Relaxed structures from a DFT study of these cases:
- F in place of one Al atom in the top plane of the Al-terminated Al3Ti(110) surface
- F in place of one Al atom 1.1 Å below the Al-terminated Al3Ti(110) surface
- F in place of one Al atom 4.0 Å below the Al-terminated Al3Ti(110) surface
- F in place of one Al atom 5.4 Å below the Al-terminated Al3Ti(110) surface

They can include metastable forms, forms that only their symmetry keeps from distorting, and reference structures, such as a clean host or a free molecule. Many lattices were held, and may come from another functional. Learned potentials proposed many of the starting structures, and made any amorphous part.

A slab (41 Al, 1 F and 12 Ti atoms), relaxed in rev-vdW-DF2 with the first 18 atoms held:
54
Lattice="9.1961 0 0 -4.0263 7.6053 0 0 0 24.3" pbc="T T F"
Al 4.598 0 5.5
Al 6.992 1.268 5.5
Al 0.191 2.535 5.5
Al 2.585 3.803 5.5
Al 4.979 5.07 5.5
Al -1.823 6.338 5.5
Ti 0 0 6.854
Al 2.394 1.268 6.854
Ti 4.789 2.535 6.854
Al -2.013 3.803 6.854
Ti 0.381 5.07 6.854
Al 2.776 6.338 6.854
Al 4.598 0 8.209
Al 6.992 1.268 8.209
Al 0.191 2.535 8.209
Al 2.585 3.803 8.209
Al 4.979 5.07 8.209
Al -1.823 6.338 8.209
Al 9.19 0.005 9.568
Ti 2.397 1.268 9.628
Al 4.793 2.529 9.564
Ti -2.012 3.801 9.625
Al 0.382 5.07 9.559
Ti 2.772 6.34 9.643
Al 0.191 2.533 10.923
Al 2.585 3.802 10.933
Al 4.973 5.073 10.928
Al -1.828 6.34 10.929
Al 0.572 7.603 10.934
Al 6.991 1.264 10.984
Ti 0.37 5.067 12.247
Ti 9.188 0.005 12.275
Al 2.391 1.264 12.315
Ti 4.788 2.534 12.257
Al 7.176 3.799 12.303
Al 2.767 6.347 12.352
Al 0.184 2.542 13.599
Al 2.587 3.793 13.638
Al 4.976 5.072 13.618
Al -1.837 6.353 13.64
Al 0.577 7.593 13.635
Al 6.994 1.28 13.785
Ti 2.38 1.267 15.033
Ti 7.164 3.82 14.984
Al 4.747 2.563 15.101
Al 0.34 5.046 15.105
Ti 2.722 6.331 15.121
Al 5.168 7.587 15.151
Al 0.122 2.495 16.23
Al 4.431 0.037 16.276
Al 2.536 3.784 16.293
Al 4.947 5.036 16.285
Al -1.859 6.25 16.3
F 2.039 7.355 16.912

A slab (41 Al, 1 F and 12 Ti atoms), relaxed in rev-vdW-DF2 with the first 18 atoms held:
54
Lattice="9.1961 0 0 -4.0263 7.6053 0 0 0 24.3" pbc="T T F"
Al 4.598 0 5.5
Al 6.992 1.268 5.5
Al 0.191 2.535 5.5
Al 2.585 3.803 5.5
Al 4.979 5.07 5.5
Al -1.823 6.338 5.5
Ti 0 0 6.854
Al 2.394 1.268 6.854
Ti 4.789 2.535 6.854
Al -2.013 3.803 6.854
Ti 0.381 5.07 6.854
Al 2.776 6.338 6.854
Al 4.598 0 8.209
Al 6.992 1.268 8.209
Al 0.191 2.535 8.209
Al 2.585 3.803 8.209
Al 4.979 5.07 8.209
Al -1.823 6.338 8.209
Ti 2.392 1.268 9.63
Al 4.789 2.536 9.571
Al 0.382 5.069 9.556
Ti 2.774 6.337 9.634
Al -4.026 7.604 9.56
Ti -2.009 3.805 9.655
Al 4.593 0.001 10.926
Al 6.992 1.27 10.935
Al 0.189 2.539 10.942
Al 2.585 3.802 10.927
Al 4.98 5.067 10.938
Al -1.822 6.337 10.932
Ti -0.001 0.003 12.249
Al 2.39 1.275 12.318
Ti 4.785 2.534 12.283
Ti 0.379 5.07 12.254
Al 2.764 6.335 12.323
Al -2.002 3.81 12.376
Al 6.985 1.272 13.637
Al 2.579 3.822 13.624
Al 4.974 5.065 13.645
Al -1.842 6.349 13.624
Al 0.581 7.582 13.62
Al 0.187 2.545 13.663
Ti 2.427 1.246 15.029
Ti 2.763 6.356 15.028
Ti -1.982 3.835 15.131
Al 5.148 7.571 15.052
Al 4.766 2.619 15.211
Al 2.452 3.902 16.249
Al 4.617 0.067 16.256
Al 7.025 1.269 16.292
Al 4.908 5.156 16.323
Al 0.289 2.292 16.362
Al -1.888 6.458 16.376
F -0.923 4.889 16.557

A slab (41 Al, 1 F and 12 Ti atoms), relaxed in rev-vdW-DF2 with the first 18 atoms held:
54
Lattice="9.1961 0 0 -4.0263 7.6053 0 0 0 24.3" pbc="T T F"
Al 4.598 0 5.5
Al 6.992 1.268 5.5
Al 0.191 2.535 5.5
Al 2.585 3.803 5.5
Al 4.979 5.07 5.5
Al -1.823 6.338 5.5
Ti 0 0 6.854
Al 2.394 1.268 6.854
Ti 4.789 2.535 6.854
Al -2.013 3.803 6.854
Ti 0.381 5.07 6.854
Al 2.776 6.338 6.854
Al 4.598 0 8.209
Al 6.992 1.268 8.209
Al 0.191 2.535 8.209
Al 2.585 3.803 8.209
Al 4.979 5.07 8.209
Al -1.823 6.338 8.209
Al 4.792 2.537 9.549
Ti 2.376 1.258 9.629
Ti -2.002 3.808 9.636
Al 0.402 5.081 9.603
Al 5.147 7.593 9.571
Ti 2.772 6.336 9.702
Al 4.551 0.064 10.909
Al 6.988 1.301 10.925
Al 0.195 2.539 10.935
Al 2.611 3.727 10.909
Al 5.004 5.048 10.924
Al -1.817 6.339 10.935
Ti 5.111 7.574 12.248
Al 2.347 1.242 12.316
Ti 4.789 2.535 12.259
Al -1.962 3.829 12.326
Ti 0.575 5.173 12.334
F 2.414 6.146 12.675
Al 6.957 1.337 13.622
Al 0.181 2.533 13.642
Al 5.017 5.001 13.621
Al -1.829 6.331 13.642
Al 4.471 0.15 13.674
Al 2.637 3.613 13.673
Ti 2.667 6.28 14.741
Ti 2.311 1.223 15.065
Ti 7.132 3.775 15.057
Al 5.063 7.549 15.073
Al 0.318 5.037 15.194
Al 4.735 2.507 15.255
Al 6.926 1.191 16.252
Al 0.118 2.48 16.286
Al 2.516 3.787 16.28
Al 4.879 5.059 16.252
Al -1.908 6.308 16.286
Al 0.52 7.557 16.281

A slab (41 Al, 1 F and 12 Ti atoms), relaxed in rev-vdW-DF2 with the first 18 atoms held:
54
Lattice="9.1961 0 0 -4.0263 7.6053 0 0 0 24.3" pbc="T T F"
Al 4.598 0 5.5
Al 6.992 1.268 5.5
Al 0.191 2.535 5.5
Al 2.585 3.803 5.5
Al 4.979 5.07 5.5
Al -1.823 6.338 5.5
Ti 0 0 6.854
Al 2.394 1.268 6.854
Ti 4.789 2.535 6.854
Al -2.013 3.803 6.854
Ti 0.381 5.07 6.854
Al 2.776 6.338 6.854
Al 4.598 0 8.209
Al 6.992 1.268 8.209
Al 0.191 2.535 8.209
Al 2.585 3.803 8.209
Al 4.979 5.07 8.209
Al -1.823 6.338 8.209
Al 4.783 2.532 9.578
Ti 7.167 3.804 9.623
Al 0.349 5.127 9.556
Al 5.148 7.596 9.571
Ti 2.392 1.282 9.661
Ti 2.767 6.301 9.653
F 1.178 2.671 10.839
Al 4.66 0.012 10.949
Al 7.083 1.29 10.937
Al 2.663 3.829 10.973
Al 5.038 5.072 10.952
Al -1.806 6.344 10.951
Ti 4.815 2.521 12.28
Al -1.949 3.726 12.324
Ti 0.404 5.056 12.282
Ti 5.186 7.566 12.311
Al 2.503 1.141 12.41
Al 2.788 6.328 12.35
Al 7.027 1.246 13.648
Al 0.208 2.502 13.663
Al 2.591 3.775 13.664
Al 4.998 5.027 13.658
Al -1.802 6.276 13.679
Al 0.615 7.575 13.682
Ti 2.407 1.226 15.087
Ti 7.196 3.772 15.061
Ti 2.794 6.31 15.066
Al 4.802 2.501 15.205
Al 0.398 5.041 15.202
Al 5.186 7.568 15.227
Al 7.015 1.242 16.311
Al 0.205 2.507 16.32
Al 2.593 3.77 16.313
Al 4.995 5.033 16.312
Al -1.804 6.299 16.329
Al 0.59 7.575 16.328

A slab (41 Al, 1 F and 12 Ti atoms), relaxed in rev-vdW-DF2 with the first 18 atoms held:
54
Lattice="9.1961 0 0 -4.0263 7.6053 0 0 0 24.3" pbc="T T F"
Al 4.598 0 5.5
Al 6.992 1.268 5.5
Al 0.191 2.535 5.5
Al 2.585 3.803 5.5
Al 4.979 5.07 5.5
Al -1.823 6.338 5.5
Ti 0 0 6.854
Al 2.394 1.268 6.854
Ti 4.789 2.535 6.854
Al -2.013 3.803 6.854
Ti 0.381 5.07 6.854
Al 2.776 6.338 6.854
Al 4.598 0 8.209
Al 6.992 1.268 8.209
Al 0.191 2.535 8.209
Al 2.585 3.803 8.209
Al 4.979 5.07 8.209
Al -1.823 6.338 8.209
Al 5.164 7.491 9.524
Al 4.759 2.544 9.567
Ti 7.16 3.799 9.611
Al 0.401 4.977 9.591
Ti 2.769 6.335 9.643
Ti 2.38 1.252 9.666
F 0.358 1.486 10.616
Al 6.928 1.265 10.925
Al 4.981 5.052 10.941
Al -1.805 6.308 10.941
Al 0.579 7.584 10.931
Al 2.557 3.786 10.965
Ti 0.059 0.015 12.277
Ti 4.836 2.548 12.272
Al -1.919 3.746 12.301
Ti 0.418 5.095 12.29
Al 2.828 6.345 12.331
Al 2.53 1.216 12.402
Al 7.072 1.275 13.634
Al 0.254 2.558 13.592
Al 2.614 3.819 13.643
Al 5.027 5.073 13.639
Al 4.669 0.005 13.663
Al -1.779 6.322 13.659
Ti -1.981 3.814 15.042
Ti 2.811 6.35 15.049
Ti 2.438 1.274 15.073
Al 0.042 0.006 15.191
Al 4.832 2.542 15.198
Al 0.416 5.083 15.199
Al 4.641 0.01 16.313
Al 7.04 1.28 16.291
Al 0.225 2.546 16.269
Al 2.619 3.813 16.298
Al 5.015 5.079 16.293
Al -1.784 6.345 16.31
